Relaxed structures: Fm-3m Al(100) on Pm-3m YMg(100)

9 cells of Al(100) on 5 of YMg(100), with [01-1] along [012]; the film is strained by +0.8% and +0.8% in the plane and −0.7% along its normal. The learned potential PET-MAD placed the film on the substrate, for up to three pairs of terminations. DFT then relaxed up to 6 Å on each side of the interface, with the rest of the substrate held and the rest of the film rigid, and the same atoms of each slab alone.

The interface (Al54Mg20Y20), relaxed in r2SCAN+rVV10:
94
Lattice="3.8025 7.6049 0 -7.6049 3.8025 0 0 0 40.32" pbc="T T F"
Mg -1.902 1.901 7.228
Mg -5.704 5.703 7.228
Mg -1.902 5.703 7.228
Mg 1.901 5.703 7.228
Mg -1.902 9.506 7.228
Y -3.805 3.802 9.171
Y -0.002 3.802 9.171
Y -3.805 7.605 9.171
Y -0.002 7.605 9.171
Y 3.8 7.605 9.171
Mg -1.9 1.901 11.082
Mg -5.702 5.703 11.082
Mg -1.9 5.703 11.082
Mg 1.903 5.703 11.082
Mg -1.9 9.506 11.082
Y 0 0 12.955
Y -3.803 3.803 12.955
Y 0 3.803 12.955
Y -3.803 7.605 12.955
Y 0 7.605 12.955
Mg -1.901 1.901 14.857
Mg -5.704 5.704 14.857
Mg -1.901 5.704 14.857
Mg 1.901 5.704 14.857
Mg -1.901 9.506 14.857
Y 0.001 3.8 16.593
Y -3.826 3.829 16.766
Y -3.783 7.578 16.762
Y 0.029 7.625 16.762
Y 3.778 7.582 16.766
Mg -1.812 2.036 18.574
Mg -1.763 5.616 18.567
Mg 1.812 5.562 18.577
Mg -5.843 5.794 18.583
Mg -1.899 9.498 18.563
Y -0.014 3.81 20.616
Y -4.22 4.009 20.611
Y -3.373 7.378 20.613
Y 0.222 8.02 20.612
Y -4.014 10.976 20.613
Al -1.263 1.329 22.901
Al -2.453 5.055 22.9
Al 1.274 6.243 22.893
Al -5.144 6.32 22.894
Al -3.791 2.45 23.131
Al -6.26 3.791 23.133
Al -1.331 7.584 23.131
Al -3.801 8.928 23.133
Al 0.007 3.786 23.442
Al -4.381 4.446 25.003
Al -3.211 6.929 25.002
Al 3.148 7.004 25.003
Al 0.666 8.173 25.002
Al 0.675 1.838 25.074
Al -1.941 3.118 25.075
Al 1.954 4.455 25.074
Al -0.661 5.734 25.075
Al -1.894 9.49 25.068
Al -1.263 1.248 26.994
Al -3.8 2.51 26.982
Al -6.323 3.781 26.982
Al 0.007 3.785 26.978
Al -2.531 5.055 26.995
Al -5.061 6.319 26.994
Al 1.276 6.323 26.994
Al -1.269 7.593 26.982
Al -3.791 8.864 26.982
Al 0.64 1.885 28.996
Al -1.895 3.152 28.996
Al -4.43 4.419 28.996
Al 1.908 4.419 28.996
Al -0.627 5.687 28.996
Al -3.162 6.954 28.996
Al 3.175 6.954 28.996
Al 0.64 8.222 28.996
Al -1.895 9.489 28.996
Al -1.261 1.251 30.997
Al -3.796 2.518 30.997
Al -6.331 3.786 30.997
Al 0.007 3.786 30.997
Al -2.528 5.053 30.997
Al -5.063 6.321 30.997
Al 1.274 6.321 30.997
Al -1.261 7.588 30.997
Al -3.796 8.856 30.997
Al 0.641 1.883 33.015
Al -1.894 3.15 33.015
Al -4.429 4.418 33.015
Al 1.909 4.418 33.015
Al -0.626 5.685 33.015
Al -3.161 6.953 33.015
Al 3.176 6.953 33.015
Al 0.641 8.22 33.015
Al -1.894 9.488 33.015

The strained slab of Fm-3m Al(100) alone (Al54), relaxed in r2SCAN+rVV10:
54
Lattice="3.8025 7.6049 0 -7.6049 3.8025 0 0 0 24" pbc="T T F"
Al -1.258 1.247 7.115
Al -3.793 2.515 7.115
Al -6.328 3.782 7.115
Al 0.009 3.782 7.115
Al -2.526 5.05 7.114
Al -5.061 6.317 7.115
Al 1.276 6.317 7.115
Al -1.258 7.584 7.115
Al -3.793 8.852 7.115
Al 0.643 1.881 9.056
Al -1.892 3.148 9.056
Al -4.427 4.416 9.056
Al 1.91 4.416 9.056
Al -0.625 5.683 9.056
Al -3.16 6.951 9.056
Al 3.178 6.951 9.056
Al 0.643 8.218 9.056
Al -1.892 9.486 9.056
Al -1.259 1.247 10.965
Al -3.794 2.515 10.965
Al -6.329 3.782 10.965
Al 0.009 3.782 10.965
Al -2.526 5.05 10.965
Al -5.061 6.317 10.965
Al 1.276 6.317 10.965
Al -1.259 7.585 10.965
Al -3.794 8.852 10.965
Al 0.642 1.881 13.004
Al -1.893 3.148 13.004
Al -4.428 4.416 13.004
Al 1.91 4.416 13.004
Al -0.625 5.683 13.004
Al -3.16 6.951 13.004
Al 3.177 6.951 13.004
Al 0.642 8.218 13.004
Al -1.893 9.486 13.004
Al -1.259 1.247 15.005
Al -3.794 2.515 15.005
Al -6.329 3.782 15.005
Al 0.009 3.782 15.005
Al -2.526 5.05 15.005
Al -5.061 6.317 15.005
Al 1.276 6.317 15.005
Al -1.259 7.585 15.005
Al -3.794 8.852 15.005
Al 0.643 1.879 17.024
Al -1.892 3.147 17.024
Al -4.427 4.414 17.024
Al 1.911 4.414 17.024
Al -0.624 5.682 17.024
Al -3.159 6.949 17.024
Al 3.178 6.949 17.024
Al 0.643 8.217 17.024
Al -1.892 9.484 17.024

The interface (Al54Mg20Y20), relaxed in r2SCAN+rVV10:
94
Lattice="3.8025 7.6049 0 -7.6049 3.8025 0 0 0 40.32" pbc="T T F"
Y -0.003 0.002 7.443
Y -3.805 3.805 7.443
Y -0.003 3.804 7.443
Y -3.805 7.607 7.443
Y -0.003 7.607 7.443
Mg -1.902 1.904 9.27
Mg -5.704 5.707 9.27
Mg -1.902 5.707 9.27
Mg 1.901 5.707 9.27
Mg -1.902 9.509 9.27
Y -0.004 0.003 11.167
Y -3.807 3.805 11.167
Y -0.004 3.805 11.167
Y -3.807 7.607 11.167
Y -0.004 7.607 11.167
Mg -1.901 1.901 13.059
Mg -5.704 5.704 13.059
Mg -1.901 5.704 13.059
Mg 1.901 5.704 13.059
Mg -1.901 9.506 13.059
Y 0 0 14.961
Y -3.803 3.803 14.961
Y 0 3.803 14.961
Y -3.803 7.605 14.961
Y 0 7.605 14.961
Mg -1.88 1.859 16.807
Mg -5.724 5.744 16.809
Mg -1.864 5.723 16.809
Mg 1.902 5.704 16.831
Mg -1.948 9.489 16.808
Y -3.805 3.801 18.425
Y 0.059 3.746 18.748
Y -0.056 7.548 18.738
Y -0.065 0.052 18.76
Y -3.754 7.67 18.757
Mg -2.309 2.023 20.597
Mg -2.022 5.303 20.597
Mg -5.293 5.579 20.607
Mg -1.778 9.907 20.601
Mg 1.872 5.704 20.732
Al -3.83 3.791 22.663
Al -0.091 5.155 22.807
Al -5.195 7.544 22.801
Al 1.324 7.663 22.799
Al -3.771 10.044 22.792
Al -1.244 2.613 23.007
Al -6.435 4.982 22.986
Al -2.656 6.389 22.992
Al -1.221 8.803 23.002
Al -0.689 0.597 24.835
Al -3.185 1.925 24.833
Al -5.71 3.144 24.828
Al 0.619 3.195 24.835
Al -1.968 4.454 24.832
Al -4.496 5.667 24.827
Al 1.867 5.702 24.771
Al -0.64 6.945 24.837
Al -3.237 8.253 24.833
Al -1.297 2.53 26.746
Al -6.382 5.064 26.745
Al -0.038 5.058 26.743
Al -2.574 6.34 26.746
Al -5.1 7.598 26.742
Al 1.224 7.601 26.744
Al -1.305 8.86 26.745
Al -3.837 10.141 26.742
Al -3.84 3.798 26.752
Al -0.671 0.629 28.759
Al -3.206 1.896 28.759
Al -5.741 3.164 28.759
Al 0.596 3.164 28.759
Al -1.939 4.431 28.759
Al -4.474 5.699 28.759
Al 1.864 5.699 28.759
Al -0.671 6.966 28.759
Al -3.206 8.234 28.759
Al -1.305 2.53 30.761
Al -3.84 3.798 30.761
Al -6.375 5.065 30.761
Al -0.037 5.065 30.761
Al -2.572 6.333 30.761
Al -5.107 7.6 30.761
Al 1.23 7.6 30.761
Al -1.305 8.868 30.761
Al -3.84 10.135 30.761
Al -0.67 0.627 32.779
Al -3.205 1.895 32.779
Al -5.74 3.162 32.779
Al 0.597 3.162 32.779
Al -1.938 4.43 32.779
Al -4.473 5.697 32.779
Al 1.865 5.697 32.779
Al -0.67 6.965 32.779
Al -3.205 8.232 32.779
